Relaxed structures: amorphous Sn45Zn28Ga19In8 oxide

A learned potential made each cell by melting and quenching, and DFT then relaxed it at 0 K.

A cell of the glass, with its volume free (Ga7In3O60Sn17Zn11), relaxed in r2SCAN+rVV10:
98
Lattice="10.6369 0 0 0 10.6369 0 0 0 10.6369" pbc="T T T"
O 3.502 4.18 0.175
Sn 2.687 6.158 0.549
O 10.267 1.297 0.609
Ga 9.707 10.128 0.618
O 5.338 8.628 0.712
Zn 6.18 10.56 0.65
Zn 8.83 5.473 1.033
Sn 0.71 3.453 1.131
Sn 5.376 4.407 1.097
O 9.986 6.977 1.108
In 8.358 2.165 1.235
In 3.415 9.776 1.427
O 7.917 0.076 1.478
O 6.962 5.789 1.501
O 4.841 0.66 1.802
O 4.381 6.09 1.764
O 2.306 7.824 1.78
O 6.542 2.873 1.911
O 1.556 5.07 1.883
O 9.479 3.798 2.074
Sn 5.863 7.401 2.252
O 10.193 9.653 2.409
O 1.423 2.44 2.692
Zn 0.064 7.676 2.738
O 4.24 3.606 2.756
O 7.535 8.249 3.147
O 2.326 10.173 3.132
Sn 0.713 0.644 3.217
O 4.6 8.715 3.203
O 9.411 1.309 3.347
Sn 5.238 1.903 3.318
Sn 8.35 10.105 3.424
Zn 2.407 4.122 3.487
Sn 2.845 7.841 3.831
Zn 9.068 3.159 3.965
O 6.692 0.432 4.135
O 5.899 6.465 4.106
O 9.752 6.746 4.204
Zn 4.705 4.994 4.352
O 2.988 5.931 4.354
Sn 7.833 6.547 4.456
O 1.027 8.221 4.547
O 7.996 4.575 4.665
O 4.183 1.004 4.838
O 5.564 3.32 4.932
Zn 5.171 9.773 4.856
O 0.936 0.79 5.191
O 9.228 9.559 5.204
O 2.525 3.501 5.391
O 3.525 8.788 5.545
Zn 2.62 10.619 5.573
O 8.514 2.218 5.699
Sn 10.278 7.768 6.002
Zn 7.026 0.798 6.126
Zn 4.085 2.493 6.211
Sn 7.11 3.651 6.236
In 9.897 0.663 6.32
O 8.191 7.059 6.347
O 5.895 9.96 6.727
Sn 1.943 4.663 6.85
O 0.346 5.96 6.902
O 5.99 5.238 7.104
Ga 3.12 7.894 7.122
O 6.002 2.184 7.233
O 3.325 6.095 7.211
O 1.5 8.754 7.367
O 3.034 0.672 7.477
O 8.3 0.349 7.583
O 8.337 4.349 7.685
O 0.451 3.493 7.763
Ga 7.539 6.107 7.876
O 9.722 8.457 7.875
O 3.458 3.683 8.004
O 0.274 0.677 8.211
Sn 4.827 0.181 8.258
Ga 10.029 4.94 8.321
O 4.027 8.857 8.42
Sn 7.876 9.26 8.372
Ga 4.655 5.152 8.46
O 6.716 7.604 8.61
Sn 1.781 10.12 8.81
Zn 6.611 2.677 9.089
O 8.998 6.216 9.213
Sn 10.308 2.207 9.297
O 6.284 10.08 9.425
O 4.877 1.751 9.584
Ga 5.219 8.042 9.596
Ga 3.32 2.728 9.665
O 1.349 6.451 9.694
O 4.222 6.491 9.741
O 8.292 2.091 9.754
O 5.97 4.396 9.753
Sn 10.321 7.615 9.853
O 1.591 2.408 10.182
O 10.145 4.066 10.2
O 8.708 8.977 10.209
O 3.154 10.532 10.159
O 0.646 9.356 10.335

A cell of the glass, with its volume free (Ga7In3O59Sn17Zn10), relaxed in r2SCAN+rVV10:
96
Lattice="10.6332 0 0 0 10.6332 0 0 0 10.6332" pbc="T T T"
O 9.12 8.412 0.099
O 5.883 0.406 0.229
O 0.592 0.596 0.246
Zn 2.452 1.087 0.205
Zn 0.221 9.21 0.379
O 3.832 2.353 0.514
Zn 0.6 4.701 0.479
O 3.646 7.91 0.616
Zn 3.661 4.313 0.726
Sn 8.677 6.602 0.811
Sn 9.639 1.507 1.244
O 3.533 10.419 1.478
O 7.904 4.691 1.583
Sn 4.94 1.265 1.835
O 2.019 4.515 1.771
O 4.627 5.525 2.005
O 10.159 5.932 2.03
O 7.079 7.148 1.968
O 0.913 8.673 2.053
Ga 6.403 5.378 2.337
O 8.148 2.053 2.443
O 0.061 2.775 2.441
Sn 2.896 8.71 2.4
O 9.516 10.413 2.373
O 5.659 2.866 2.802
O 6.11 0.005 2.943
Zn 6.336 8.651 2.937
In 9.121 4.066 3.12
O 3.043 1.899 3.282
Sn 1.741 3.487 3.408
O 2.254 6.954 3.424
O 4.556 8.134 3.426
Ga 0.444 6.62 3.475
Sn 7.987 0.42 3.65
Ga 0.134 9.652 3.597
Sn 4.068 6.189 3.838
O 1.971 9.931 3.996
O 5.994 5.162 4.237
O 7.646 9.149 4.336
O 0.473 4.905 4.367
O 10.324 8.034 4.416
O 3.351 4.345 4.464
Sn 5.006 3.203 4.603
O 8.623 6.055 4.785
O 9.795 0.129 4.92
Sn 2.499 0.926 4.973
O 8.702 3.492 5.035
O 1.19 2.512 5.175
O 7.409 1.168 5.427
O 4.46 1.416 5.449
Sn 8.592 7.897 5.533
O 3.914 6.625 5.788
Sn 7.308 5.148 6.009
Sn 10.35 3.832 6.1
O 6.716 7.257 6.13
O 6.15 3.428 6.231
Zn 2.209 6.248 6.413
Ga 9.063 0.689 6.504
Sn 5.945 0.447 6.564
Ga 5.027 7.731 6.741
O 4.811 9.526 6.668
O 2.231 0.304 6.812
O 1.223 7.738 6.992
O 1.096 4.852 7.192
O 9.803 2.216 7.294
O 8.941 4.861 7.359
O 9.086 7.96 7.481
O 3.621 3.386 7.602
O 7.686 10.601 7.617
O 6.077 5.448 7.677
Sn 1.599 9.413 7.974
Zn 3.322 1.38 8.086
O 10.419 10.37 8.091
O 5.36 1.46 8.218
Sn 5.496 3.59 8.253
Zn 10.51 6.895 8.368
Ga 2.153 4.01 8.486
O 4.132 7.364 8.458
O 1.659 2.286 8.992
In 8.291 9.195 9.028
Sn 10.441 1.515 9.088
O 7.296 3.168 9.076
Ga 8.654 4.461 9.229
O 2.966 10.366 9.245
Sn 5.738 6.5 9.385
O 1.094 8.212 9.549
O 6.329 8.446 9.517
Zn 6.978 1.378 9.678
O 4.95 4.734 9.923
O 2.187 5.157 9.877
O 10.008 5.709 9.902
O 7.569 5.95 9.886
Zn 2.621 7.015 9.889
O 8.77 0.681 10.109
In 4.623 9.49 10.232
O 9.881 3.107 10.319

A cell of the glass, with its volume free (Ga7In3O60Sn17Zn11), relaxed in r2SCAN+rVV10:
98
Lattice="10.7379 0 0 0 10.7379 0 0 0 10.7379" pbc="T T T"
Sn 2.392 8.873 0.124
In 9.383 7.357 0.177
O 3.718 4.657 0.341
O 10.525 0.702 0.41
Sn 9.969 2.622 0.549
O 6.313 0.17 0.58
O 3.582 10.442 0.596
O 0.679 8.406 1.036
O 8.092 6.074 1.154
O 6.745 3.9 1.547
Sn 6.592 1.903 1.628
O 3.638 8.09 1.568
Zn 9.37 10.411 1.743
O 8.609 1.718 1.827
O 4.592 2.087 1.924
O 9.985 4.05 1.915
O 1.612 5.88 1.878
Zn 4.348 4.067 2.095
Zn 4.777 9.563 2.067
O 9.146 8.406 2.198
O 2.336 3.294 2.43
Ga 3.105 6.757 2.655
O 1.604 10.725 2.705
Zn 8.135 4.942 2.783
Sn 2.937 1.404 2.86
Sn 0.197 7.809 2.867
O 6.486 9.505 2.882
Zn 7.438 7.913 3.027
Sn 0.763 4.287 3.176
O 4.387 5.656 3.245
O 9.469 0.032 3.701
O 6.889 1.543 3.727
O 10.365 6.058 3.683
O 4.215 10.624 3.793
O 7.216 6.294 3.901
O 2.026 7.597 3.96
Sn 8.908 1.9 4.11
O 0.192 2.494 4.071
Zn 0.532 10.34 4.24
Ga 6.168 10.65 4.33
O 8.53 3.884 4.428
O 2.976 2.052 4.802
O 10.516 8.497 4.821
O 5.284 3.856 4.938
O 1.524 4.914 4.96
Sn 5.561 5.932 4.96
O 5.251 7.987 5.256
Ga 3.469 0.386 5.545
Sn 0.558 6.616 5.504
Zn 3.321 7.892 5.5
O 7.183 9.836 5.71
Ga 0.662 1.868 5.794
In 3.241 3.953 5.805
O 1.499 0.166 5.865
O 5.301 0.819 6.003
O 9.556 1.564 6.102
Ga 8.396 4.644 6.115
Ga 5.769 2.612 6.243
O 3.861 5.921 6.156
In 8.889 8.772 6.326
O 6.919 5.721 6.549
O 9.56 6.535 6.518
O 3.582 9.597 6.653
O 1.658 2.964 6.849
O 1.765 7.485 6.84
O 7.391 3.062 6.912
Sn 5.61 9.232 6.989
O 9.726 4.098 7.363
Zn 1.547 9.424 7.35
O 4.523 3.278 7.47
O 10.317 9.46 7.607
O 7.394 8.466 7.877
Sn 8.905 2.33 7.966
Zn 3.21 6.638 7.992
O 4.952 7.581 8.138
Sn 6.665 6.613 8.31
Zn 9.965 5.714 8.371
O 0.058 1.629 8.586
O 2.593 4.708 8.74
O 5.555 10.315 8.736
O 8.453 0.63 8.836
Sn 1.621 2.826 8.783
O 8.313 6.213 9.322
O 1.525 9.868 9.334
Sn 10.277 10.476 9.342
Sn 4.508 3.807 9.412
O 3.252 2.018 9.528
O 6.03 5.124 9.524
Zn 7.288 10.043 9.648
O 0.137 6.217 9.95
O 2.716 7.18 9.855
O 8.65 3.355 9.953
Sn 4.73 0.746 10.101
O 5.792 2.437 10.145
O 8.945 9.306 10.391
O 0.89 3.56 10.485
Sn 1.887 5.463 10.61
Ga 7.511 4.763 10.685

A cell of the glass, with its volume free (Ga7In3O59Sn17Zn10), relaxed in r2SCAN+rVV10:
96
Lattice="10.5372 0 0 0 10.5372 0 0 0 10.5372" pbc="T T T"
O 10.115 0.69 0.123
Sn 10.279 7.302 0.359
Zn 7.551 2.362 0.622
O 0.887 3.318 0.574
O 8.773 3.829 0.631
Sn 5.397 5.188 0.649
In 8.505 10.004 0.579
Sn 5.259 8.801 0.783
Zn 2.645 3.951 0.956
O 1.559 6.463 0.978
Sn 1.177 1.321 1.211
Ga 4.615 1.707 1.271
O 5.837 3.135 1.475
O 3.535 8.063 1.586
O 9.547 8.605 1.761
O 7.832 0.915 1.913
O 2.959 2.125 1.945
O 3.792 5.113 1.897
O 5.073 0.039 1.966
Sn 10.14 4.074 2.09
O 9.764 6.042 2.08
O 6.572 5.729 2.218
Zn 8.069 7.048 2.349
O 6.635 8.537 2.347
O 1.581 10.394 2.437
O 10.45 2.124 2.722
Sn 2.637 6.584 2.686
Zn 0.353 9.14 3.088
O 1.3 4.738 3.295
Sn 6.591 10.429 3.328
O 8.556 3.75 3.428
In 6.462 4.018 3.439
Zn 2.524 0.801 3.886
Sn 8.78 1.767 3.861
O 4.136 6.856 3.94
O 1.355 7.586 3.941
Zn 5.976 7.552 4.014
O 6.678 1.815 4.063
O 8.546 10.258 4.134
Zn 10.373 6.232 4.194
O 8.782 7.356 4.339
O 4.823 3.808 4.682
O 6.088 9.3 4.887
Ga 1.455 3.889 5.007
O 3.223 9.995 4.973
O 1.778 2.119 5.132
O 6.37 6.033 5.196
O 0.36 9.814 5.192
Sn 4.342 5.644 5.461
O 10.478 4.855 5.613
Sn 9.215 8.791 5.59
O 9.393 2.037 5.712
Sn 2.06 8.692 5.84
Zn 5.562 2.609 6.017
O 2.643 4.848 6.085
Zn 0.563 1.08 6.182
O 3.532 7.451 6.45
O 0.314 7.558 6.626
Ga 6.37 9.936 6.592
O 6.706 1.178 6.722
O 7.043 3.749 6.877
Ga 6.904 5.625 6.948
O 8.068 9.258 7.115
Sn 8.328 2.219 7.431
O 4.924 5.423 7.418
Sn 0.053 5.619 7.449
O 4.886 9.644 7.574
O 1.878 9.951 7.578
O 4.311 2.636 7.706
O 8.559 6.13 7.725
O 6.425 7.371 7.811
O 10.175 1.136 7.96
O 1.38 4.09 8.131
Sn 3.285 4.513 8.163
Sn 4.51 7.684 8.23
O 9.425 3.708 8.337
In 3.616 0.436 8.583
O 2.943 6.54 8.93
Ga 7.776 8.1 8.863
Ga 5.667 2.776 9.059
Sn 0.473 10.166 9.062
O 7.376 1.957 9.243
Zn 0.445 2.731 9.169
O 9.404 8.896 9.389
O 10.453 5.875 9.48
O 6.526 4.495 9.605
Sn 8.498 5.021 9.59
O 1.887 1.095 9.732
O 3.854 9.053 9.757
O 4.847 1.362 10.027
O 4.013 4.046 10.001
O 6.824 9.321 10.102
O 5.262 6.988 10.32
O 1.153 8.694 10.28
O 8.197 6.862 10.429
Ga 2.668 7.652 10.461

A cell of the glass, with its volume free (Ga7In3O60Sn17Zn11), relaxed in r2SCAN+rVV10:
98
Lattice="10.6395 0 0 0 10.6395 0 0 0 10.6395" pbc="T T T"
Sn 5.488 9.432 0.028
O 4.508 6.013 0.058
Ga 8.705 7.214 0.131
O 6.746 7.793 0.066
O 10.42 1.278 0.536
O 7.411 2.034 0.625
Ga 2.93 7.119 0.626
Sn 10.173 9.899 0.862
Ga 3.874 4.388 1.029
O 3.79 8.757 0.973
O 9.947 3.727 1.183
In 1.225 2.577 1.296
O 8.076 5.758 1.321
Sn 6.125 6.185 1.264
O 2.463 0.722 1.543
O 1.412 8.037 1.51
O 9.294 8.155 1.836
O 6.396 9.955 1.754
O 5.518 4.491 2.048
O 3.079 6.042 2.196
Ga 2.428 9.516 2.188
O 8.855 0.125 2.32
O 2.818 3.456 2.295
Sn 7.069 1.108 2.387
O 5.271 1.939 2.353
Sn 8.9 4.548 2.721
O 5.942 7.402 2.795
Zn 7.488 8.685 2.837
O 0.546 9.911 2.82
Ga 3.767 1.101 2.854
O 10.628 5.653 3.024
Zn 1.813 4.923 3.198
Sn 0.328 7.668 3.156
O 0.661 2.193 3.447
O 8.207 2.66 3.412
Ga 10.163 0.766 3.455
Zn 4.929 3.501 3.62
O 3.48 10.056 3.64
In 4.194 7.049 3.81
O 7.907 5.446 4.208
O 2.254 7.883 4.231
O 6.741 0.479 4.328
O 3.585 2.07 4.438
O 4.537 5.183 4.72
O 7.72 8.59 4.827
O 10.237 7.867 4.938
O 1.53 4.426 5.066
O 9.511 0.701 5.164
Sn 1.736 2.327 5.177
Sn 7.826 1.909 5.41
O 5.986 2.893 5.4
Zn 6.43 4.877 5.359
Zn 8.663 6.791 5.401
O 4.748 8.22 5.541
Sn 2.964 9.359 5.627
Zn 9.467 9.464 5.554
Sn 6.263 9.629 5.782
O 1.665 0.326 5.963
Zn 10.478 4.432 6.131
Zn 3.229 4.851 6.063
O 4.549 0.019 6.261
Ga 4.633 1.888 6.267
O 8.538 3.55 6.267
O 0.361 2.567 6.608
O 3.06 2.903 6.675
O 7.366 0.461 6.826
O 9.559 5.911 6.925
O 6.625 5.66 7.108
O 2.255 8.4 7.28
O 7.318 8.599 7.477
O 10.152 9.669 7.465
Sn 0.529 0.899 7.682
O 3.446 5.174 7.907
Sn 8.314 4.661 7.986
O 4.945 2.254 8.074
Zn 3.376 7.076 8.244
Sn 8.309 10.166 8.411
Sn 6.402 7.116 8.477
O 9.441 1.199 8.719
Sn 3.223 3.306 8.731
In 0.652 8.198 8.741
O 1.989 1.59 8.882
O 4.85 8.253 8.88
O 9.976 3.986 9.039
O 7.458 3.14 9.057
O 7.751 6.025 9.396
O 6.763 0.021 9.529
O 2.087 6.862 9.66
Sn 5.932 1.915 9.77
Zn 0.639 5.237 9.894
O 10.235 6.811 9.879
O 9.01 9.129 10.029
O 1.043 9.802 10.052
Zn 2.628 0.269 10.179
Sn 9.11 2.604 10.248
O 4.497 0.495 10.347
O 4.502 3.24 10.331
O 2.036 3.982 10.379

A cell of the glass, with its volume free (Ga7In3O60Sn17Zn11), relaxed in r2SCAN+rVV10:
98
Lattice="10.7533 0 0 0 10.7533 0 0 0 10.7533" pbc="T T T"
O 0.308 1.356 0.176
O 7.813 1.621 0.248
O 5.429 2.982 0.174
O 10.151 3.69 0.201
O 1.26 6.185 0.333
O 3.684 8.654 0.414
Zn 7.205 6.319 0.626
O 6.679 8.158 0.637
O 3.122 0.738 0.784
O 9.134 6.5 0.997
O 2.607 3.674 1.249
Zn 7.538 9.794 1.19
Sn 9.405 2.072 1.382
Sn 4.63 4.377 1.5
O 1.067 9.545 1.451
O 9.305 10.611 1.592
Ga 1.828 5.294 1.798
Sn 1.938 1.915 1.945
Zn 6.458 1.941 1.866
O 6.396 5.148 1.953
O 3.522 6.144 2.01
Sn 3.042 9.677 2
O 6.571 0.075 2.539
Ga 9.831 6.356 2.626
O 8.123 2.845 2.705
O 0.122 1.863 2.757
Zn 10.374 9.736 2.84
O 4.882 2.847 2.869
O 0.436 5.122 2.982
O 4.754 8.847 3.101
O 2.844 0.502 3.315
O 2.271 8.291 3.532
O 10.198 7.939 3.587
Zn 6.886 4.97 3.806
Sn 3.928 7.126 3.809
O 2.118 2.865 3.95
O 8.546 5.955 3.912
O 2.904 5.33 4.248
Sn 6.076 9.948 4.248
Zn 8.843 3.088 4.418
Sn 3.871 1.985 4.455
O 0.17 10.309 4.543
O 5.451 6.017 4.564
O 7.959 9.217 4.734
Zn 0.827 1.465 4.79
Sn 1.13 4.712 4.932
O 5.531 1.007 4.975
Sn 1.026 8.415 5.12
Sn 8.921 7.362 5.242
O 10.546 3.289 5.33
O 0.333 6.479 5.542
O 8.401 1.495 5.653
O 7.607 4.111 5.669
O 4.661 3.272 5.843
Sn 4.14 5.177 5.919
O 3.508 7.151 5.924
O 5.24 9.275 5.922
Sn 9.211 10.441 5.983
O 2.637 1.468 6.181
In 6.525 2.321 6.353
O 10.043 8.625 6.366
O 2.284 4.474 6.649
O 0.047 0.787 6.669
O 1.937 9.135 6.725
O 8.019 6.83 6.933
Zn 9.818 2.513 6.988
Ga 2.733 2.906 7.458
Ga 5.164 10.175 7.489
Sn 1.729 0.178 7.64
Sn 8.069 4.977 7.646
O 5.064 5.676 7.64
O 8.045 9.993 7.583
Ga 4.185 7.417 7.652
O 6.111 0.963 7.96
O 6.881 3.421 8.116
O 9.886 4.255 8.201
Zn 1.085 7.934 8.289
Zn 8.75 8.342 8.349
O 3.606 0.073 8.393
O 1.403 2.141 8.532
O 5.331 8.578 8.534
O 9.264 1.641 8.67
O 4.057 3.048 8.696
O 2.738 7.148 8.696
O 10.174 7.218 8.875
O 0.86 9.803 9.074
Sn 7.694 0.533 9.239
Sn 5.52 4.39 9.248
Ga 10.615 2.624 9.492
O 7.309 5.537 9.503
In 4.395 1.341 9.937
O 8.774 9.664 10.023
In 10.194 5.655 10.162
O 5.951 10.64 10.329
Ga 5.349 8.859 10.389
O 4.539 5.523 10.53
Zn 3.036 6.851 10.553
Sn 10.61 10.146 10.719
